Relaxed crystal structures

La2ZnSiO6 (R-3), relaxed in r2SCAN:
{"group": "R-3", "cell": {"a": 5.442, "c": 13.159}, "sites": [["La", "6c", 0, 0, 0.2504], ["Zn", "3a", 0, 0, 0], ["Si", "3b", 0, 0, 0.5], ["O", "18f", 0.1317, 0.3593, 0.0884]]}

LaZnPO (P3m1), relaxed in r2SCAN:
{"group": "P3m1", "cell": {"a": 4.021, "c": 5.254}, "sites": [["O", "1a", 0, 0, 0], ["La", "1b", "1/3", "2/3", 0.0911], ["P", "1c", "2/3", "1/3", 0.503], ["Zn", "1a", 0, 0, 0.6087]]}

LaZnPO (P63mc), relaxed in r2SCAN:
{"group": "P6_3mc", "cell": {"a": 4.025, "c": 10.666}, "sites": [["O", "2a", 0, 0, 0], ["La", "2b", "1/3", "2/3", 0.0537], ["P", "2b", "2/3", "1/3", 0.2521], ["Zn", "2a", 0, 0, 0.3093]]}

La2ZnO2Te2 (P-4m2), relaxed in r2SCAN:
{"group": "P-4m2", "cell": {"a": 4.18, "c": 9.505}, "sites": [["Zn", "1a", 0, 0, 0], ["O", "1c", 0.5, 0.5, 0.5], ["O", "1d", 0, 0, 0.5], ["La", "2g", 0, 0.5, 0.376], ["Te", "2g", 0, 0.5, 0.8279]]}
